Relaxed point defects in MoWTe4 (Pmma)

Each is one defect in a periodic cell, named by the atoms that it adds and removes. Nearby atoms may have rearranged, and its site needn't be the most stable one. Unless it was free, the lattice is the bulk crystal's, which may come from another functional.

One W vacancy (Mo12Te48W11, charge -4, atomic moments summing to 1.5 μB), relaxed in r2SCAN+rVV10:
71
Lattice="0 10.625 -6.1346 0 -10.625 -6.1346 -14.1904 0 0" pbc="T T T"
W -3.548 -1.754 -11.236
Te -12.353 1.773 -11.157
Te -8.916 1.775 -11.164
W -3.547 1.766 -11.212
Mo -10.633 -0.174 -10.256
Te -5.369 -0.002 -10.212
Te -1.726 -0.003 -10.213
Te -5.366 3.539 -10.212
Te -1.727 3.539 -10.215
Te -12.465 -7.108 -8.157
Te -8.817 -7.106 -8.162
Te -12.47 -3.583 -8.222
Te -8.808 -3.586 -8.223
Mo -3.546 -3.537 -8.162
Te -8.894 -0.046 -8.158
Mo -3.546 -0.02 -8.187
Te -12.374 3.591 -8.157
Te -8.899 3.594 -8.167
Mo -3.545 3.558 -8.187
Mo -3.545 7.074 -8.162
Te -12.349 -0.02 -8.139
W -10.639 -5.323 -7.201
Te -5.342 -5.317 -7.151
W -10.638 -1.912 -7.187
Te -5.363 -1.768 -7.153
Te -1.73 -1.767 -7.156
Te -5.337 1.77 -7.155
Te -1.751 1.769 -7.157
Te -5.363 5.306 -7.153
Te -1.73 5.306 -7.155
W -10.643 5.459 -7.191
Te -5.341 8.854 -7.151
Te -5.335 -8.857 -7.14
Te -1.756 -8.857 -7.139
Te -1.752 -5.318 -7.149
Te -1.751 8.856 -7.148
Te -9.004 1.763 -5.264
Te -12.462 -5.255 -5.155
Te -8.814 -5.252 -5.156
Te -12.345 1.763 -5.206
Te -12.462 8.804 -5.156
Te -8.811 8.799 -5.159
W -3.547 -5.332 -5.102
W -3.545 -1.756 -5.117
Te -12.414 -1.742 -5.135
Te -8.868 -1.738 -5.131
W -3.543 1.77 -5.093
Te -12.415 5.289 -5.137
Te -8.87 5.283 -5.137
W -3.546 5.288 -5.117
Mo -10.635 -6.909 -4.122
Mo -10.64 -3.517 -4.106
Te -5.332 -3.539 -4.087
Te -1.757 -3.541 -4.091
Te -5.358 0.006 -4.093
Te -1.731 0.003 -4.093
Te -5.36 3.531 -4.092
Te -1.729 3.533 -4.091
Mo -10.64 7.066 -4.106
Te -5.331 7.075 -4.088
Te -1.758 7.077 -4.091
Mo -10.646 -0.025 -3.983
Mo -10.647 3.566 -3.998
Te -12.468 -3.487 -2.086
Te -8.812 -3.49 -2.085
Mo -3.544 -0.006 -2.053
Mo -3.545 3.543 -2.054
Te -12.474 0.034 -2.018
Te -8.808 0.033 -2.023
W -10.639 -1.739 -1.065
W -10.639 1.771 -1.026

One W vacancy (Mo12Te48W11, charge -3, atomic moments summing to 2.4 μB), relaxed in r2SCAN+rVV10:
71
Lattice="0 10.625 -6.1346 0 -10.625 -6.1346 -14.1904 0 0" pbc="T T T"
W -3.547 -1.763 -11.24
Te -12.368 1.767 -11.161
Te -8.91 1.769 -11.163
W -3.547 1.766 -11.222
Mo -10.638 -0.158 -10.233
Te -5.361 -0.003 -10.214
Te -1.733 -0.004 -10.216
Te -5.361 3.54 -10.217
Te -1.733 3.54 -10.22
Te -12.453 -3.569 -8.217
Te -8.826 -3.572 -8.218
Mo -3.544 -3.54 -8.166
Mo -3.546 -0.015 -8.183
Te -12.413 3.622 -8.205
Te -8.88 3.616 -8.205
Mo -3.545 3.557 -8.186
Mo -3.545 7.075 -8.163
Te -12.488 -7.101 -8.139
Te -8.793 -7.101 -8.141
Te -12.361 -0.019 -8.132
Te -8.905 -0.03 -8.141
W -10.64 5.446 -7.259
W -10.64 -5.325 -7.204
Te -5.343 -5.314 -7.155
Te -1.75 -5.317 -7.152
Te -5.358 -1.77 -7.156
Te -1.734 -1.769 -7.156
Te -5.339 1.771 -7.158
Te -1.751 1.771 -7.158
Te -5.362 5.308 -7.155
Te -1.731 5.307 -7.156
Te -5.342 8.853 -7.152
Te -1.75 8.855 -7.15
Te -5.338 -8.858 -7.142
Te -1.755 -8.858 -7.143
W -10.639 -8.823 -7.15
W -10.638 -1.885 -7.127
Te -12.459 -5.246 -5.161
Te -8.82 -5.247 -5.158
Te -12.328 1.754 -5.203
Te -8.954 1.751 -5.212
Te -12.378 5.259 -5.155
Te -8.904 5.257 -5.155
W -3.548 -5.328 -5.108
Te -12.453 -1.757 -5.128
Te -8.825 -1.757 -5.126
W -3.546 -1.763 -5.117
W -3.546 1.769 -5.1
W -3.546 5.292 -5.119
Te -12.478 8.813 -5.136
Te -8.802 8.811 -5.137
Mo -10.641 -6.92 -4.143
Mo -10.64 -3.498 -4.111
Te -5.333 -3.542 -4.087
Te -1.757 -3.544 -4.09
Te -5.353 0.002 -4.092
Te -1.739 0.002 -4.092
Te -5.356 3.533 -4.091
Te -1.736 3.533 -4.091
Mo -10.641 7.089 -4.117
Te -5.334 7.073 -4.09
Te -1.756 7.073 -4.093
Mo -10.64 -0.069 -4.045
Mo -10.643 3.495 -3.956
Te -12.468 -3.471 -2.085
Te -8.813 -3.469 -2.084
Te -12.439 0.031 -2.025
Te -8.84 0.03 -2.025
Mo -3.546 -0.007 -2.047
Mo -3.546 3.542 -2.049
W -10.64 -1.746 -1.015

One Mo vacancy (Mo11Te48W12, charge -4, atomic moments summing to 1.7 μB), loosely relaxed in r2SCAN+rVV10:
71
Lattice="0 10.625 -6.1346 0 -10.625 -6.1346 -14.1904 0 0" pbc="T T T"
Te -12.343 -1.763 -11.235
Te -5.354 -3.541 -10.216
Te -1.734 -3.54 -10.22
Te -5.333 -0.004 -10.22
Te -1.749 -0.005 -10.227
Te -5.354 3.531 -10.216
Te -1.735 3.531 -10.218
Te -9.043 -0.009 -8.284
Mo -3.545 -7.1 -8.162
Te -12.422 -3.505 -8.211
Te -8.862 -3.493 -8.201
Mo -3.544 -3.534 -8.17
Mo -3.535 -0.005 -8.157
Te -12.4 3.493 -8.212
Te -8.878 3.483 -8.203
Mo -3.546 3.52 -8.169
Mo -3.546 7.092 -8.161
Te -12.47 -0.007 -8.122
W -10.632 -8.656 -7.202
W -10.638 -5.298 -7.216
Te -5.339 -5.315 -7.15
Te -1.746 -5.317 -7.152
Te -5.358 -1.764 -7.157
Te -1.723 -1.771 -7.155
Te -5.361 1.751 -7.157
Te -1.72 1.758 -7.155
W -10.636 5.313 -7.213
Te -1.747 5.305 -7.152
W -10.631 8.653 -7.2
Te -5.363 -8.861 -7.144
Te -1.724 -8.859 -7.145
Te -5.339 5.303 -7.149
Te -5.367 8.85 -7.142
Te -1.722 8.847 -7.143
W -10.657 -1.796 -7.048
W -10.654 1.764 -7.033
Te -8.84 -8.804 -5.158
Te -12.44 -5.277 -5.161
Te -8.833 -5.273 -5.163
Te -12.44 5.289 -5.162
Te -8.833 5.286 -5.162
Te -12.376 -8.832 -5.122
W -3.544 -8.847 -5.119
W -3.544 -5.329 -5.104
Te -12.482 -1.757 -5.074
Te -8.813 -1.752 -5.082
W -3.542 -1.778 -5.124
Te -12.485 1.759 -5.069
Te -8.808 1.755 -5.075
W -3.542 1.764 -5.127
W -3.544 5.318 -5.103
Te -8.833 8.808 -5.147
W -3.545 8.837 -5.12
Mo -10.635 -6.989 -4.142
Mo -10.638 -3.51 -4.095
Te -5.332 -3.548 -4.088
Te -1.755 -3.548 -4.083
Mo -10.648 0.002 -4.111
Te -5.331 -0.006 -4.075
Te -1.752 -0.006 -4.075
Mo -10.639 3.523 -4.111
Te -5.331 3.534 -4.089
Te -1.756 3.535 -4.086
Mo -10.635 6.993 -4.116
Te -12.491 -3.6 -2.092
Te -8.781 -3.603 -2.098
Te -12.485 3.603 -2.096
Te -8.79 3.608 -2.102
Te -12.334 -0.001 -1.952
Te -8.94 0 -1.963
Mo -3.541 -0.009 -2.012

One Mo vacancy (Mo11Te48W12, charge -2, atomic moments summing to 1.5 μB), relaxed in r2SCAN+rVV10:
71
Lattice="0 10.625 -6.1346 0 -10.625 -6.1346 -14.1904 0 0" pbc="T T T"
Te -12.366 -1.813 -11.216
Te -5.348 -3.544 -10.22
Te -1.743 -3.542 -10.222
Te -5.341 -0.002 -10.228
Te -1.75 -0.002 -10.229
Te -5.351 3.538 -10.22
Te -1.742 3.537 -10.221
Te -12.325 -0.018 -8.279
Te -8.965 -0.02 -8.287
Mo -3.545 -7.093 -8.17
Te -12.459 -3.535 -8.189
Te -8.814 -3.537 -8.184
Mo -3.545 -3.541 -8.173
Mo -3.545 -0.004 -8.173
Te -12.437 3.519 -8.19
Te -8.841 3.519 -8.189
Mo -3.546 3.532 -8.174
Mo -3.545 7.086 -8.168
W -10.64 -5.294 -7.218
Te -1.749 -5.315 -7.153
Te -5.349 -1.768 -7.155
Te -1.742 -1.769 -7.156
Te -5.35 1.76 -7.156
Te -1.741 1.762 -7.156
W -10.64 5.312 -7.215
Te -5.34 5.308 -7.15
Te -1.749 5.307 -7.154
Te -5.355 -8.856 -7.15
Te -1.734 -8.855 -7.149
W -10.646 -8.653 -7.138
Te -5.34 -5.316 -7.15
W -10.638 -1.846 -7.118
W -10.64 1.796 -7.107
W -10.644 8.646 -7.136
Te -1.734 8.849 -7.147
Te -5.356 8.851 -7.148
Te -12.412 -8.775 -5.117
Te -8.864 -8.775 -5.126
W -3.546 -8.848 -5.116
Te -12.432 -5.274 -5.149
Te -8.849 -5.27 -5.148
W -3.545 -5.322 -5.105
Te -12.464 -1.751 -5.114
W -3.546 -1.774 -5.114
Te -8.822 -1.749 -5.107
Te -12.471 1.745 -5.112
Te -8.814 1.742 -5.109
W -3.546 1.765 -5.115
Te -12.429 5.285 -5.148
Te -8.848 5.277 -5.149
W -3.544 5.313 -5.106
Te -8.87 8.785 -5.1
W -3.546 8.843 -5.115
Mo -10.637 -6.984 -4.082
Mo -10.643 -3.495 -4.093
Te -5.337 -3.546 -4.087
Te -1.753 -3.544 -4.087
Mo -10.645 0.002 -4.119
Te -5.338 -0.004 -4.075
Te -1.752 -0.004 -4.08
Mo -10.642 3.5 -4.12
Te -5.337 3.538 -4.089
Te -1.753 3.536 -4.088
Mo -10.632 6.985 -4.046
Te -12.49 -3.592 -2.09
Te -8.794 -3.588 -2.09
Te -12.476 3.596 -2.103
Te -8.808 3.589 -2.099
Mo -3.543 -0.004 -2.023
Te -12.334 -0.001 -1.937
Te -8.958 -0.001 -1.935

One Mo vacancy (Mo11Te48W12, charge -3, atomic moments summing to 2.4 μB), relaxed in r2SCAN+rVV10:
71
Lattice="0 10.625 -6.1346 0 -10.625 -6.1346 -14.1904 0 0" pbc="T T T"
Te -12.349 -1.77 -11.211
Te -8.897 -1.794 -11.222
Te -5.351 -3.544 -10.221
Te -1.739 -3.542 -10.223
Te -5.339 -0.001 -10.227
Te -1.751 -0.002 -10.227
Te -5.356 3.534 -10.222
Te -1.735 3.534 -10.222
Te -12.303 -0.02 -8.25
Mo -3.547 -7.097 -8.168
Te -12.452 -3.531 -8.198
Te -8.825 -3.537 -8.195
Mo -3.545 -3.543 -8.174
Te -8.955 -0.027 -8.233
Mo -3.545 -0.005 -8.167
Te -12.382 3.484 -8.207
Te -8.902 3.482 -8.212
Mo -3.546 3.525 -8.176
Mo -3.546 7.085 -8.166
Te -1.731 -8.858 -7.152
W -10.643 -8.672 -7.202
W -10.642 -5.288 -7.204
Te -5.341 -5.318 -7.15
Te -1.747 -5.32 -7.154
Te -5.354 -1.772 -7.157
Te -1.738 -1.772 -7.157
Te -5.357 1.758 -7.158
Te -1.734 1.759 -7.156
W -10.64 5.33 -7.2
Te -5.341 5.301 -7.153
Te -1.747 5.302 -7.157
W -10.633 8.67 -7.173
Te -5.362 -8.858 -7.148
W -10.637 -1.858 -7.093
Te -5.361 8.849 -7.145
Te -1.732 8.849 -7.146
W -10.641 1.73 -7.009
Te -12.435 -8.774 -5.151
Te -12.458 -5.253 -5.158
Te -8.829 -5.254 -5.157
Te -12.438 5.295 -5.153
Te -8.839 5.288 -5.155
Te -8.878 -8.789 -5.144
W -3.545 -8.845 -5.121
W -3.545 -5.328 -5.105
Te -12.455 -1.752 -5.094
Te -8.824 -1.754 -5.09
W -3.546 -1.777 -5.118
Te -12.496 1.752 -5.07
Te -8.785 1.753 -5.069
W -3.547 1.764 -5.12
W -3.544 5.314 -5.108
W -3.546 8.841 -5.117
Mo -10.645 -6.96 -4.182
Mo -10.641 -3.507 -4.075
Te -5.336 -3.549 -4.088
Te -1.755 -3.546 -4.086
Mo -10.64 0.018 -4.111
Te -5.337 -0.006 -4.077
Te -1.755 -0.006 -4.078
Mo -10.641 3.517 -4.128
Te -5.336 3.538 -4.09
Te -1.756 3.536 -4.088
Mo -10.635 6.985 -4.063
Te -12.493 -3.585 -2.074
Te -8.783 -3.592 -2.078
Te -12.475 3.602 -2.101
Te -8.807 3.599 -2.095
Te -12.342 -0.007 -1.958
Te -8.935 -0.002 -1.96
Mo -3.546 -0.007 -2.02

One Mo vacancy (Mo11Te48W12, charge -1, atomic moments summing to 0.9 μB), loosely relaxed in r2SCAN+rVV10:
71
Lattice="0 10.625 -6.1346 0 -10.625 -6.1346 -14.1904 0 0" pbc="T T T"
Te -12.348 -1.831 -11.173
Te -8.936 -1.828 -11.172
Te -5.343 -3.546 -10.219
Te -1.746 -3.544 -10.22
Te -5.341 -0.001 -10.227
Te -1.748 -0.001 -10.228
Te -5.345 3.541 -10.218
Te -1.744 3.54 -10.22
Te -12.254 -0.029 -8.393
Te -9.023 -0.028 -8.389
Mo -3.545 -7.093 -8.17
Te -12.477 -3.559 -8.176
Te -8.802 -3.559 -8.177
Mo -3.545 -3.543 -8.172
Mo -3.544 -0.004 -8.177
Te -12.443 3.533 -8.184
Te -8.836 3.533 -8.183
Mo -3.544 3.534 -8.173
Mo -3.545 7.086 -8.169
W -10.64 -5.294 -7.198
Te -1.75 -5.317 -7.151
Te -5.346 -1.768 -7.155
Te -1.745 -1.769 -7.154
Te -5.347 1.761 -7.156
Te -1.743 1.762 -7.154
W -10.64 5.313 -7.194
Te -1.75 5.308 -7.153
Te -5.352 -8.856 -7.147
Te -1.737 -8.856 -7.149
W -10.641 -8.685 -7.132
Te -5.338 -5.317 -7.147
W -10.64 -1.876 -7.143
W -10.64 1.803 -7.13
Te -5.337 5.308 -7.149
W -10.64 8.682 -7.125
Te -5.351 8.85 -7.145
Te -1.739 8.851 -7.146
Te -12.403 -8.752 -5.099
W -3.545 -8.849 -5.113
Te -8.872 -8.749 -5.102
Te -12.441 -5.255 -5.141
Te -8.839 -5.253 -5.14
W -3.543 -5.318 -5.103
W -3.546 -1.772 -5.11
Te -12.46 -1.743 -5.13
Te -8.821 -1.742 -5.13
Te -12.474 1.732 -5.132
Te -8.808 1.731 -5.131
W -3.546 1.765 -5.112
Te -12.446 5.267 -5.144
Te -8.835 5.266 -5.143
W -3.543 5.31 -5.104
W -3.545 8.847 -5.111
Mo -10.639 -6.949 -4.072
Mo -10.641 -3.489 -4.089
Te -5.338 -3.543 -4.085
Te -1.752 -3.541 -4.085
Mo -10.642 0.004 -4.129
Te -5.339 -0.003 -4.076
Te -1.751 -0.003 -4.077
Mo -10.641 3.497 -4.139
Te -5.338 3.536 -4.087
Te -1.751 3.535 -4.086
Mo -10.64 6.938 -4.021
Te -12.48 -3.577 -2.071
Te -8.8 -3.576 -2.071
Te -12.46 3.581 -2.092
Te -8.821 3.579 -2.091
Te -12.344 0 -1.952
Te -8.938 0.002 -1.954
Mo -3.545 -0.003 -2.024

One interstitial Te atom (Mo12Te49W12, charge -2), relaxed in r2SCAN+rVV10:
73
Lattice="0 10.625 -6.1346 0 -10.625 -6.1346 -14.1904 0 0" pbc="T T T"
Te -9.1 1.851 -11.199
Te -1.618 -3.567 -10.208
Te -5.209 -3.522 -10.234
Mo -10.832 -0.001 -10.214
Te -1.598 -0.002 -10.189
Te -5.207 3.516 -10.236
Te -1.617 3.56 -10.208
Te -5.083 0 -10.118
Mo -3.333 -6.997 -8.219
Te -8.974 -3.557 -8.19
Mo -3.42 -3.537 -8.165
Te -12.576 0.001 -8.161
Te -8.983 0 -8.218
Mo -3.42 3.529 -8.165
Te -8.978 3.56 -8.19
Mo -3.332 6.989 -8.219
Te -12.589 -3.556 -8.147
Mo -3.327 -0.004 -8.065
Te -12.584 3.559 -8.149
W -10.822 -8.835 -7.166
Te -1.587 -8.823 -7.17
Te -5.219 -5.307 -7.169
W -10.767 -1.783 -7.174
W -10.768 1.784 -7.171
Te -5.218 5.301 -7.17
W -10.825 8.834 -7.165
Te -1.591 8.82 -7.17
W -10.764 -5.31 -7.148
Te -1.593 -5.271 -7.143
Te -5.214 -1.763 -7.137
Te -1.594 -1.805 -7.12
Te -5.213 1.756 -7.138
Te -1.596 1.797 -7.12
W -10.764 5.317 -7.146
Te -1.592 5.265 -7.142
Te -7.094 10.619 -6.136
Te -12.59 -1.798 -5.152
Te -12.595 1.803 -5.151
Te -12.598 -8.822 -5.101
W -3.363 -8.837 -5.107
Te -12.594 -5.268 -5.128
Te -8.97 -5.303 -5.102
W -3.423 -5.317 -5.125
Te -8.976 -1.757 -5.133
W -3.42 -1.786 -5.098
Te -8.973 1.76 -5.134
W -3.421 1.78 -5.099
Te -12.595 5.27 -5.128
Te -8.97 5.306 -5.101
W -3.424 5.31 -5.124
Te -12.6 8.821 -5.1
Te -9.104 8.771 -5.065
W -3.365 8.832 -5.103
Mo -10.861 0.004 -4.206
Mo -10.854 -6.993 -4.054
Te -5.211 -3.562 -4.081
Te -1.602 -3.56 -4.122
Mo -10.768 -3.531 -4.105
Te -5.205 -0.002 -4.053
Te -1.612 -0.003 -4.11
Mo -10.768 3.534 -4.108
Te -5.211 3.556 -4.081
Te -1.602 3.554 -4.123
Mo -10.856 6.995 -4.049
Te -9.106 -0.001 -2.154
Te -12.572 -3.562 -2.063
Te -12.59 0.001 -2.082
Mo -3.355 0.002 -2.057
Te -12.568 3.565 -2.063
Te -8.979 -3.517 -2.035
Te -8.98 3.521 -2.037
Te -5.083 -1.854 -1.073
Te -5.086 1.851 -1.07

One interstitial Te atom (Mo12Te49W12, charge -1, atomic moments summing to 0.8 μB), relaxed in r2SCAN+rVV10:
73
Lattice="0 10.625 -6.1346 0 -10.625 -6.1346 -14.1904 0 0" pbc="T T T"
W -3.375 -1.805 -11.203
W -3.378 1.772 -11.192
Te -1.627 -3.579 -10.186
Te -5.227 -3.535 -10.209
Mo -10.802 0.024 -10.236
Te -1.601 -0.015 -10.159
Te -5.222 3.513 -10.205
Te -1.626 3.553 -10.188
Te -5.08 -0.018 -10.059
Mo -3.385 -7.013 -8.189
Te -12.561 -3.55 -8.183
Te -8.952 -3.551 -8.202
Te -12.562 0.009 -8.189
Te -8.964 0.013 -8.231
Te -12.571 3.57 -8.17
Te -8.967 3.568 -8.21
Mo -3.347 6.974 -8.194
Mo -3.437 -3.547 -8.146
Mo -3.429 3.525 -8.143
Mo -3.331 -0.014 -8.033
Te -5.104 -8.806 -7.152
W -10.748 -5.306 -7.166
W -10.753 -1.773 -7.199
W -10.759 1.791 -7.193
W -10.751 5.328 -7.164
Te -5.092 8.738 -7.17
Te -1.625 -8.839 -7.145
Te -5.246 -5.307 -7.142
Te -1.617 -5.293 -7.132
Te -5.225 -1.769 -7.111
Te -1.599 -1.823 -7.096
Te -5.221 1.749 -7.114
Te -1.602 1.795 -7.089
Te -5.236 5.289 -7.15
Te -1.598 5.259 -7.119
Te -1.605 8.81 -7.145
Te -12.589 -5.261 -5.152
Te -12.585 -1.797 -5.182
Te -8.968 -1.75 -5.156
Te -12.591 1.822 -5.176
Te -8.964 1.768 -5.159
Te -12.582 -8.812 -5.125
Te -9.092 -8.742 -5.101
Te -8.951 -5.29 -5.121
W -3.437 -5.329 -5.107
W -3.429 -1.793 -5.077
W -3.435 1.771 -5.072
Te -12.571 5.291 -5.139
Te -8.942 5.305 -5.128
W -3.439 5.305 -5.105
Te -12.563 8.837 -5.125
Te -9.084 8.804 -5.119
Mo -10.858 0.014 -4.239
Mo -10.838 -6.977 -4.079
Te -5.221 -3.57 -4.061
Te -1.614 -3.571 -4.103
Mo -10.759 -3.526 -4.128
Te -1.626 -0.01 -4.082
Mo -10.752 3.545 -4.125
Te -1.627 3.548 -4.088
Te -5.235 3.55 -4.069
Mo -10.803 7.011 -4.081
Te -5.224 -0.014 -4.039
Te -9.109 0.016 -2.212
Te -12.563 -3.555 -2.083
Te -8.966 -3.514 -2.066
Te -12.586 0.013 -2.112
Te -8.961 3.534 -2.062
Te -12.56 3.577 -2.085
Mo -3.386 -0.025 -2.035
W -10.81 -1.774 -1.08
W -10.812 1.803 -1.067
Te -7.093 -0.004 -0.003

One interstitial W atom (Mo12Te48W13, charge +2), relaxed in r2SCAN+rVV10:
73
Lattice="0 10.625 -6.1346 0 -10.625 -6.1346 -14.1904 0 0" pbc="T T T"
W -3.552 1.766 -11.245
Mo -10.658 -0.394 -10.449
Te -5.345 -0.003 -10.221
Te -1.76 -0.004 -10.221
Te -5.345 3.538 -10.221
Te -1.761 3.539 -10.221
W -10.657 1.767 -9.195
Te -12.451 -7.051 -8.177
Te -8.866 -7.052 -8.177
Mo -3.552 -7.09 -8.167
Te -12.455 -3.527 -8.229
Te -8.858 -3.527 -8.23
Mo -3.552 -3.543 -8.172
Te -12.445 -0.049 -8.16
Te -8.87 -0.049 -8.161
Mo -3.552 -0.005 -8.171
Mo -3.552 3.539 -8.171
Te -12.442 3.594 -8.168
Te -8.873 3.594 -8.169
Mo -3.552 7.077 -8.172
W -10.657 -5.257 -7.156
Te -5.345 -5.315 -7.156
Te -1.76 -5.315 -7.155
Te -5.351 -1.774 -7.152
Te -1.754 -1.774 -7.152
Te -5.348 1.767 -7.151
Te -1.757 1.767 -7.153
Te -5.352 5.309 -7.154
Te -1.753 5.309 -7.154
W -10.658 8.816 -7.15
Te -5.344 8.85 -7.155
Te -1.76 8.85 -7.154
Te -5.352 -8.858 -7.149
Te -1.752 -8.858 -7.149
W -10.657 -1.813 -7.12
W -10.657 5.355 -7.117
W -10.657 1.773 -6.7
Te -12.438 -8.844 -5.16
Te -8.881 -8.844 -5.162
Te -12.591 -5.157 -5.212
Te -8.725 -5.159 -5.212
Te -12.597 8.708 -5.21
Te -8.716 8.71 -5.212
W -3.553 -5.316 -5.11
W -3.553 -1.776 -5.112
Te -12.47 -1.727 -5.109
Te -8.843 -1.727 -5.108
W -3.551 1.767 -5.108
Te -12.468 5.279 -5.104
Te -8.845 5.279 -5.106
W -3.553 5.308 -5.114
W -3.553 8.849 -5.109
Te -12.627 1.774 -4.967
Te -8.687 1.774 -4.967
Mo -10.659 -6.69 -4.31
Mo -10.658 -3.516 -4.16
Mo -10.656 7.075 -4.152
Te -5.342 -3.543 -4.085
Te -1.763 -3.544 -4.085
Mo -10.658 0.045 -4.101
Te -5.338 -0.006 -4.081
Te -1.766 -0.008 -4.082
Mo -10.657 3.502 -4.1
Te -5.34 3.542 -4.082
Te -1.765 3.543 -4.082
Te -5.342 7.076 -4.085
Te -1.764 7.076 -4.086
Te -12.45 -3.549 -2.091
Te -8.865 -3.548 -2.093
Te -12.455 -0.026 -2.042
Te -8.863 -0.026 -2.043
Mo -3.551 0 -2.032
W -10.66 1.77 -1.09

One interstitial W atom (Mo12Te48W13, charge +3, atomic moments summing to 2.8 μB), relaxed in r2SCAN+rVV10:
73
Lattice="0 10.625 -6.1346 0 -10.625 -6.1346 -14.1904 0 0" pbc="T T T"
W -3.485 1.801 -11.223
Te -1.712 -3.569 -10.205
Te -5.337 -3.542 -10.222
Mo -10.697 0.004 -10.205
Te -5.256 -0.005 -10.231
Te -1.724 -0.004 -10.194
Te -5.336 3.534 -10.223
Te -1.711 3.562 -10.207
Mo -3.539 -7.057 -8.189
Te -8.849 -3.557 -8.174
Te -12.447 -3.55 -8.18
Mo -3.541 -3.534 -8.178
Te -12.472 0.001 -8.164
Te -8.856 0.001 -8.194
Mo -3.541 3.528 -8.18
Te -12.446 3.553 -8.179
Te -8.851 3.56 -8.173
Mo -3.539 7.051 -8.188
Mo -3.542 -0.004 -8.136
Te -1.719 -8.834 -7.163
W -10.648 -5.322 -7.158
Te -5.341 -5.296 -7.158
Te -1.741 -5.306 -7.157
W -10.648 -1.771 -7.18
W -10.648 1.773 -7.178
W -10.648 5.327 -7.156
Te -5.34 5.29 -7.158
Te -1.741 5.299 -7.157
Te -1.718 8.828 -7.163
Te -5.26 -8.861 -7.144
Te -5.339 -1.778 -7.127
Te -1.741 -1.774 -7.139
Te -5.339 1.773 -7.127
Te -1.741 1.768 -7.139
Te -5.263 8.855 -7.143
Te -8.925 -8.856 -5.127
Te -12.47 -8.829 -5.108
Te -12.447 -5.3 -5.114
Te -8.848 -5.292 -5.114
W -3.54 -5.329 -5.115
Te -12.446 -1.769 -5.131
Te -8.848 -1.774 -5.144
W -3.54 -1.775 -5.092
Te -12.447 1.772 -5.132
Te -8.848 1.776 -5.144
W -3.54 1.769 -5.091
Te -12.447 5.304 -5.114
Te -8.847 5.294 -5.113
W -3.54 5.32 -5.114
Te -12.468 8.832 -5.108
W -3.484 8.815 -5.09
Te -8.928 8.86 -5.127
Mo -10.649 -7.053 -4.083
Te -5.337 -3.562 -4.098
Te -1.742 -3.555 -4.092
Mo -10.646 -3.529 -4.091
Mo -10.645 0.002 -4.135
Te -5.331 -0.003 -4.077
Te -1.715 -0.003 -4.106
Mo -10.646 3.532 -4.092
Te -1.741 3.547 -4.091
Te -5.339 3.555 -4.098
Mo -10.649 7.055 -4.082
Te -12.476 -3.564 -2.065
Te -12.464 0.002 -2.076
Mo -3.491 -0.005 -2.066
Te -12.475 3.567 -2.066
Te -8.851 -3.537 -2.048
Te -8.931 0.003 -2.039
Te -8.851 3.539 -2.049
W -10.703 -1.804 -1.048
W -10.703 1.808 -1.046
W -7.094 -0.001 -0.001

One interstitial W atom (Mo12Te48W13, charge +1, atomic moments summing to 1 μB), relaxed in r2SCAN+rVV10:
73
Lattice="0 10.625 -6.1346 0 -10.625 -6.1346 -14.1904 0 0" pbc="T T T"
W -3.557 1.768 -11.247
Mo -10.654 -0.415 -10.502
Te -5.351 -0.002 -10.222
Te -1.763 -0.003 -10.222
Te -5.351 3.539 -10.221
Te -1.764 3.539 -10.222
W -10.653 1.768 -9.257
Mo -3.556 -7.089 -8.168
Te -12.444 -7.043 -8.167
Te -8.864 -7.043 -8.167
Te -12.455 -3.518 -8.231
Te -8.852 -3.516 -8.233
Mo -3.556 -3.541 -8.171
Mo -3.556 -0.003 -8.172
Mo -3.556 3.54 -8.171
Mo -3.556 7.077 -8.172
Te -12.431 -0.016 -8.134
Te -8.876 -0.017 -8.136
Te -12.426 3.554 -8.135
Te -8.879 3.556 -8.14
Te -5.357 -8.856 -7.152
Te -1.755 -8.857 -7.151
Te -5.349 -5.314 -7.157
Te -1.764 -5.314 -7.156
W -10.653 -5.24 -7.16
Te -5.356 -1.772 -7.154
Te -1.756 -1.772 -7.153
Te -1.76 1.768 -7.151
Te -5.357 5.309 -7.154
Te -1.756 5.309 -7.155
W -10.654 8.798 -7.158
Te -1.764 8.85 -7.156
Te -5.349 8.851 -7.157
W -10.654 -1.814 -7.125
Te -5.352 1.768 -7.15
W -10.653 5.356 -7.123
W -10.653 1.769 -6.706
Te -12.427 -8.848 -5.162
Te -8.882 -8.849 -5.164
Te -12.591 -5.143 -5.21
Te -8.717 -5.143 -5.21
Te -12.597 8.688 -5.211
Te -8.711 8.689 -5.213
W -3.558 -5.315 -5.111
W -3.557 -1.773 -5.114
Te -12.465 -1.721 -5.109
Te -8.842 -1.72 -5.109
W -3.555 1.768 -5.107
Te -12.461 5.272 -5.108
Te -8.844 5.271 -5.108
W -3.556 5.308 -5.115
W -3.558 8.851 -5.111
Te -12.601 1.773 -4.948
Te -8.704 1.773 -4.948
Mo -10.654 -6.668 -4.356
Mo -10.654 -3.502 -4.157
Te -5.346 -3.541 -4.086
Te -1.768 -3.542 -4.087
Mo -10.654 0.04 -4.079
Te -5.344 -0.005 -4.083
Te -1.768 -0.006 -4.082
Mo -10.653 3.506 -4.082
Te -5.345 3.542 -4.082
Te -1.767 3.543 -4.083
Mo -10.653 7.059 -4.149
Te -5.345 7.076 -4.085
Te -1.769 7.078 -4.087
Te -12.449 -3.56 -2.096
Te -8.858 -3.559 -2.098
Te -12.451 -0.034 -2.031
Te -8.859 -0.034 -2.031
Mo -3.556 0 -2.033
W -10.655 1.77 -1.09
